Relaxed structures: amorphous In71Sn15W14 oxide

A learned potential made each cell by melting and quenching, and DFT then relaxed it at 0 K.

A cell of the glass, with its volume free (In26O64Sn5W5), relaxed in r2SCAN+rVV10:
100
Lattice="10.9898 0 0 0 10.9898 0 0 0 10.9898" pbc="T T T"
O 8.573 3.543 0.177
O 3.319 6.386 0.183
In 1.731 5.116 0.29
O 5.724 7.245 0.467
O 9.066 6.772 0.625
O 3.981 9.987 0.625
O 10.271 0.618 0.806
O 7.269 1.108 0.841
Sn 4.839 5.563 1.206
In 10.115 2.649 1.337
Sn 6.961 3.067 1.27
In 7.478 7.987 1.34
O 0.721 9.277 1.382
O 2.405 1.374 1.472
In 5.561 0.124 1.566
O 3.203 4.01 1.673
O 5.185 2.272 1.994
O 6.505 4.842 2.056
O 0.952 5.801 2.145
In 10.523 7.364 2.086
In 2.549 10.202 2.193
O 6.32 9.458 2.435
W 3.349 2.383 2.591
O 9.064 8.903 2.571
In 10.349 10.478 2.638
O 8.373 2.962 2.772
O 0.414 2.738 2.902
O 4.268 6.259 2.973
O 4.108 0.401 3.18
O 7.051 7.329 3.401
O 3.06 8.619 3.407
O 9.535 5.975 3.521
In 5.072 8.062 3.558
In 2.333 6.492 3.656
In 10.848 4.463 3.817
O 1.121 10.656 3.805
In 7.537 5.439 3.94
O 9.594 0.71 4.122
O 4.258 3.914 4.107
O 0.538 7.734 4.111
O 2.551 2.179 4.186
O 6.854 0.494 4.343
In 7.626 9.445 4.31
Sn 8.14 2.037 4.581
In 0.562 1.52 4.712
O 1.595 4.861 4.83
O 6.85 3.712 4.927
In 4.867 0.032 5.17
O 9.74 3.264 5.239
In 1.833 9.072 5.182
O 5.679 9.032 5.282
In 9.934 7.185 5.424
O 9.335 9.172 5.508
W 5.051 3.938 5.645
O 2.928 7.163 5.659
O 8.212 6.165 5.837
O 5.115 2.093 5.969
O 5.521 5.763 5.973
O 3.041 10.533 6.101
O 0.027 1.17 6.667
O 7.866 1.842 6.687
Sn 1.829 5.198 6.767
O 0.181 6.393 6.898
O 3.637 4.139 6.964
In 10.09 10.404 7.069
In 4.379 7.26 7.152
O 0.885 9.153 7.195
O 5.619 0.035 7.283
In 9.741 3.022 7.349
In 7.23 5.593 7.516
O 0.799 3.696 7.598
W 6.261 1.614 7.695
O 6.117 3.707 7.651
O 8.001 9.964 7.694
In 2.746 10.208 8.114
O 2.526 6.47 8.173
O 8.823 4.654 8.415
Sn 0.788 7.48 8.54
O 6.991 7.491 8.471
O 4.319 8.83 8.501
O 4.641 2.159 8.698
O 5.056 5.727 8.655
O 9.675 7.713 8.673
W 8.204 8.729 8.944
W 4.553 4.007 9.041
O 10.016 1.952 9.134
O 7.106 1.356 9.215
In 1.084 2.484 9.257
O 9.906 10.176 9.3
O 1.863 0.588 9.419
O 2.839 3.925 9.616
O 1.858 8.805 9.696
O 0.406 6.226 10.066
In 8.73 0.719 10.278
In 9.567 5.21 10.253
In 4.036 8.222 10.474
In 0.61 10.294 10.533
O 7.7 9.386 10.575
O 5.424 4.02 10.691
O 0.331 3.639 10.915

A cell of the glass, with its volume free (In26O64Sn5W5), relaxed in r2SCAN+rVV10:
100
Lattice="11.0241 0 0 0 11.0241 0 0 0 11.0241" pbc="T T T"
In 4.042 2.815 0.123
In 6.006 10.85 0.105
O 1.377 0.269 0.243
O 4.328 9.717 0.508
O 8.299 4.371 0.578
O 0.532 6.095 0.687
In 8.437 2.286 0.811
Sn 0.931 1.997 1.076
In 10.863 8.182 1.124
In 2.716 6.235 1.16
O 2.013 8.23 1.246
In 6.388 4.703 1.329
O 10.733 3.535 1.383
O 4.283 4.548 1.413
O 7.219 7.861 1.482
O 6.372 2.554 1.587
O 2.909 2.126 1.86
O 9.62 9.783 2.086
O 6.334 10.563 2.164
In 4.634 9.037 2.434
O 8.659 1.418 2.707
In 10.933 5.114 2.723
O 1.984 5.082 2.806
O 4.014 7.046 2.796
O 10.252 7.104 2.781
O 0.732 1.026 2.907
In 7.792 9.217 3.097
In 3.624 3.699 3.227
O 6.675 5.308 3.386
Sn 10.042 0.223 3.486
In 6.629 1.541 3.457
In 2.834 0.955 3.666
O 9.308 4.439 3.807
O 3.555 10.054 3.874
O 4.686 2.027 4.105
O 6.044 8.588 4.142
In 2.407 6.48 4.305
O 1.27 8.453 4.275
In 5.381 6.623 4.501
Sn 10.327 7.703 4.687
O 9.494 9.552 4.699
O 7.258 0.044 4.797
O 2.285 2.767 4.783
W 7.892 4.775 4.836
O 8.463 6.906 4.795
O 7.233 3.142 4.946
O 3.954 5.036 4.86
O 0.486 6.014 4.996
O 1.746 11.021 5.34
O 10.054 1.033 5.363
O 3.627 7.779 5.456
W 2.478 9.306 5.506
In 5.796 10.031 5.791
In 0.875 1.749 6.033
O 6.548 5.801 6.051
In 3.724 3.518 6.308
O 8.838 4.802 6.539
In 8.732 10.813 6.508
O 0.003 3.521 6.565
O 3.93 10.067 6.601
In 7.879 7.301 6.84
O 10.037 7.481 6.835
O 1.482 8.863 6.88
O 7.333 9.271 6.933
In 0.033 5.554 6.978
O 2.626 2.056 7.43
O 8.026 1.579 7.526
O 5.43 3.289 7.533
O 2.375 4.811 7.539
O 5.728 0.683 7.665
Sn 9.362 3.102 7.694
O 4.563 6.205 7.89
In 3.61 0.385 8.197
O 9.945 10.269 8.18
O 10.943 1.751 8.309
O 1.079 6.698 8.448
In 0.025 8.521 8.354
W 6.418 2.061 8.69
In 1.369 3.301 8.685
In 6.19 5.117 8.681
W 2.977 6.417 8.714
O 7.74 3.578 8.805
O 7.497 6.747 8.815
O 10.494 4.435 8.907
O 1.868 10.567 8.871
O 3.158 8.097 9.276
Sn 0.005 0.191 9.655
O 4.704 1.153 9.891
O 5.648 3.505 9.998
O 7.276 1.248 10.194
O 3.113 5.505 10.223
O 6.99 9.192 10.151
O 0.134 9.185 10.318
O 2.004 2.962 10.571
W 7.397 7.549 10.716
In 2.426 9.557 10.724
In 10.038 5.09 10.801
O 6.086 6.227 10.813
O 9.202 7.196 10.783
O 10.152 1.45 10.975

A cell of the glass, with its volume free (In26O66Sn6W5), relaxed in r2SCAN+rVV10:
103
Lattice="11.122 0 0 0 11.122 0 0 0 11.122" pbc="T T T"
O 10.193 1.413 0.112
In 2.39 2.796 0.192
O 6.348 10.076 0.243
O 0.629 10.414 0.152
O 3.103 9.169 0.58
O 5.849 2.53 0.706
O 6.658 5.039 0.723
O 3.689 0.804 0.767
In 2.185 7.297 0.78
O 3.705 4.199 0.905
O 9.954 5.24 1.084
O 8.34 2.996 1.247
In 5.097 8.618 1.231
In 8.173 6.326 1.459
O 4.119 6.697 1.633
O 9.439 9.939 1.586
Sn 11.062 0.357 1.727
O 1.085 2.159 1.707
In 10.349 3.227 1.664
O 1.652 5.646 2.012
O 7.126 8.206 2.157
In 6.695 3.5 2.467
In 3.313 0.054 2.663
Sn 3.497 5.081 2.747
O 9.549 7.476 2.718
O 9.918 1.397 2.906
W 8.483 9.115 3.036
O 4.582 9.593 3.016
O 1.29 10.748 3.016
In 11.081 6.141 3.101
O 1.256 8.024 3.271
O 7.677 5.231 3.401
O 4.965 3.895 3.53
O 10.412 4.157 3.519
O 7.82 10.608 3.732
O 10.165 9.706 4.045
O 3.575 1.301 4.324
O 7.253 2.462 4.305
O 4.697 6.57 4.35
W 0.861 9.332 4.419
O 2.505 4.625 4.462
O 7.921 8.169 4.748
In 9.494 0.771 4.774
In 6.772 6.433 4.82
In 4.208 8.576 4.786
In 5.309 2.27 5.036
In 8.676 3.949 4.954
O 2.551 9.859 5.055
In 0.621 3.846 5.15
O 0.097 5.857 5.222
O 0.329 0.004 5.634
O 10.031 2.597 5.676
In 2.112 0.988 5.822
O 0.409 8.415 5.902
In 3.795 5.338 5.966
O 5.617 9.382 6.019
O 8.374 5.656 6.222
O 4.296 3.351 6.48
In 7.638 9.249 6.532
O 5.839 5.557 6.645
O 3.493 7.526 6.622
O 8.785 11.048 6.57
O 1.488 2.894 6.806
In 10.249 6.687 6.769
O 5.917 1.252 7.045
O 7.671 3.434 7.196
O 3.344 0.628 7.337
In 10.681 9.904 7.315
O 9.318 8.377 7.467
O 2.546 5.55 7.645
In 4.917 10.375 7.69
In 7.944 1.423 7.808
W 7.146 5.093 7.908
Sn 4.365 2.204 8.096
O 10.913 5.295 8.188
W 2.733 7.461 8.316
O 1.05 7.866 8.324
Sn 1.451 4.067 8.449
O 7.405 6.794 8.408
O 6.849 9.897 8.4
O 10.03 1.734 8.489
O 0.933 10.665 8.608
O 3.494 9.118 8.766
O 5.878 4.408 9.157
O 3.231 3.305 9.285
O 4.53 0.589 9.456
O 8.48 4.616 9.485
O 9.689 10.345 9.544
W 10.873 0.706 9.673
O 7.153 1.671 9.736
In 7.193 8.485 9.821
O 3.084 6.588 9.929
O 1.507 1.371 9.998
In 10.38 5.614 10.208
In 2.626 10.607 10.234
O 0.822 4.062 10.338
Sn 7.386 3.448 10.687
O 5.64 7.487 10.658
O 8.73 7.491 10.811
In 4.822 5.586 10.852
O 0.379 7.299 10.943
In 10.259 8.896 11.02
Sn 5.702 0.75 11.053

A cell of the glass, with its volume free (In26O66Sn6W5), relaxed in r2SCAN+rVV10:
103
Lattice="11.0448 0 0 0 11.0448 0 0 0 11.0448" pbc="T T T"
In 4.858 10.917 0.014
O 4.573 5.832 0.059
O 8.447 2.404 0.185
O 3.877 8.651 0.347
O 0.271 10.883 0.426
O 0.537 2.737 0.549
In 2.694 2.719 0.525
In 6.375 3.09 0.519
O 8.702 9.815 0.51
O 3.004 0.669 0.581
In 2.553 6.037 0.746
In 8.358 5.955 0.796
In 10.777 8.697 1.173
O 6.123 1.146 1.403
O 0.807 6.847 1.42
O 6.438 7.609 1.549
In 9.9 3.133 1.645
O 6.767 4.782 1.622
O 2.63 4.276 1.904
O 9.204 7.469 1.997
O 1.823 9.425 1.982
W 3.496 8.899 2.171
O 4.736 10.32 2.216
O 9.499 4.93 2.269
O 3.68 7.043 2.333
In 7.884 9.078 2.405
In 0.691 0.364 2.482
O 9.855 1.385 2.607
In 5.586 6.021 2.845
O 10.054 9.882 2.861
O 4.395 2.375 3.016
W 5.561 1.065 3.211
In 10.939 6.112 3.157
O 1.919 1.765 3.383
O 7.079 10.64 3.611
Sn 2.619 3.639 3.797
O 3.657 8.868 4.027
O 6.778 2.12 4.123
In 8.668 1.008 4.238
O 4.204 5.026 4.216
O 6.401 7.709 4.221
O 0.567 7.762 4.168
O 0.798 4.473 4.251
O 1.168 10.424 4.369
O 7.048 5.347 4.466
O 4.661 0.272 4.67
O 8.682 8.491 4.702
Sn 10.523 9.372 4.764
O 9.562 5.981 5.068
In 2.539 0.622 5.247
W 7.946 6.859 5.15
In 5.37 9.327 5.19
O 9.137 2.783 5.279
In 2.166 8.23 5.42
O 3.068 2.814 5.581
O 9.565 10.921 5.715
In 7.29 3.663 5.811
In 10.514 4.195 5.907
Sn 4.34 5.645 6.134
O 2.405 6.262 6.117
O 4.636 7.674 6.361
O 3.16 9.826 6.435
O 0.342 8.877 6.543
O 1.179 1.28 6.77
O 5.814 4.609 6.931
O 7.568 6.923 6.86
O 7.066 1.927 7.208
O 5.868 10.2 7.214
O 8.779 4.392 7.355
In 10.294 0.628 7.498
O 4.258 1.631 7.537
Sn 2.386 2.734 7.483
O 0.776 4.034 7.544
O 3.439 4.525 7.829
W 5.8 0.858 7.904
O 10.846 6.574 8
Sn 3.892 8.818 8.042
In 1.797 5.903 8.113
O 9.262 8.528 8.133
O 2.013 8.01 8.446
W 0.047 8.469 8.408
In 8.791 6.166 8.526
O 0.399 10.341 8.707
O 8.631 0.093 8.907
O 4.769 7.241 8.915
O 10.177 2.12 9.007
In 8.381 3.134 9.059
O 3.694 10.447 9.207
In 4.867 4.69 9.315
O 2.009 2.225 9.396
O 6.066 1.047 9.643
In 8.022 9.273 9.637
O 6.806 4.196 9.74
In 0.284 3.747 9.765
In 1.827 0.154 9.965
O 9.501 4.881 10.139
O 1.852 5.109 10.057
O 7.628 7.095 10.082
O 10.925 8.24 10.196
O 6.085 9.434 10.245
O 4.5 3.081 10.67
In 9.477 0.615 10.811
Sn 5.566 7.554 10.752

A cell of the glass, with its volume free (In26O64Sn5W5), relaxed in r2SCAN+rVV10:
100
Lattice="11.0837 0 0 0 11.0837 0 0 0 11.0837" pbc="T T T"
In 7.944 1.757 0.003
In 4.841 1.357 0.347
O 3.888 10.626 0.33
In 2.116 2.864 0.461
O 10.503 8.836 0.534
In 8.496 5.478 0.659
O 2.152 8.881 0.77
O 3.953 4.037 0.857
Sn 0.831 7.333 0.889
O 9.118 0.167 1.17
O 6.425 2.119 1.394
O 6.423 5.377 1.401
Sn 8.392 8.985 1.564
O 3.01 1.369 1.706
W 2.34 10.706 1.659
O 9.518 3.989 1.805
W 4.82 5.051 2.058
O 8.726 7.045 2.063
O 1.443 3.709 2.22
O 6.673 9.68 2.161
O 3.892 6.549 2.331
O 0.346 6.086 2.366
O 0.711 10.938 2.422
W 10.905 4.019 2.911
O 3.186 9.995 3.032
O 9.54 9.316 3.238
In 9.673 0.346 3.274
In 6.333 2.185 3.42
O 5.034 4.078 3.563
O 1.151 8.245 3.606
O 10.629 2.358 3.656
In 10.263 7.342 3.655
In 3.205 7.899 3.869
O 4.995 0.77 3.991
O 7.784 0.729 4.134
In 6.262 10.072 4.127
O 10.629 4.949 4.43
O 4.992 8.434 4.64
O 7.438 3.357 4.707
In 0.93 9.966 4.77
O 1.919 0.715 4.932
O 6.669 6.388 4.921
O 3.1 6.086 5.024
O 10.283 0.226 5.352
O 7.68 8.972 5.411
O 9.369 6.897 5.507
In 3.777 0.322 5.599
O 1.784 3.65 5.742
In 0.491 1.91 5.77
In 6.166 4.534 5.793
O 2.736 9.265 5.946
In 8.144 1.862 5.986
W 7.635 7.333 6.115
O 11.042 8.9 6.271
O 5.533 10.445 6.259
W 2.506 5.137 6.396
In 10.009 5.076 6.435
O 9.876 2.901 6.594
O 4.291 4.373 6.718
O 0.927 6.032 6.658
In 4.616 8.543 6.742
O 7.936 5.359 6.959
In 9.492 9.993 7.057
O 8.073 0.361 7.392
O 6.61 2.968 7.415
O 6.151 7.221 7.374
In 1.476 8.309 7.511
O 3.998 1.117 7.598
O 3.322 7.018 7.723
O 0.84 1.495 7.84
O 8.463 8.179 7.815
In 6.112 0.18 8.098
In 4.628 2.953 8.345
O 2.401 4.694 8.469
O 10.197 4.698 8.477
In 10.455 2.629 8.778
In 7.413 4.574 8.819
O 5.317 9.459 8.821
O 2.445 9.676 8.8
In 2.309 0.631 8.962
O 0.49 7.275 8.979
O 10.429 9.807 8.991
O 5.289 4.648 9.358
Sn 3.774 5.924 9.418
In 6.668 7.966 9.39
Sn 0.658 5.353 9.562
In 9.649 7.855 9.613
O 6.227 1.312 9.843
O 9.528 1.214 9.88
O 7.912 6.366 9.879
O 3.42 2.153 10.016
O 0.607 3.485 10.338
In 3.714 8.99 10.251
O 4.838 7.275 10.401
O 8.262 3.713 10.469
O 8.049 8.992 10.642
Sn 10.483 10.74 10.746
O 2.176 6.135 10.784
O 1.242 0.433 10.935
O 10.47 6.205 10.962
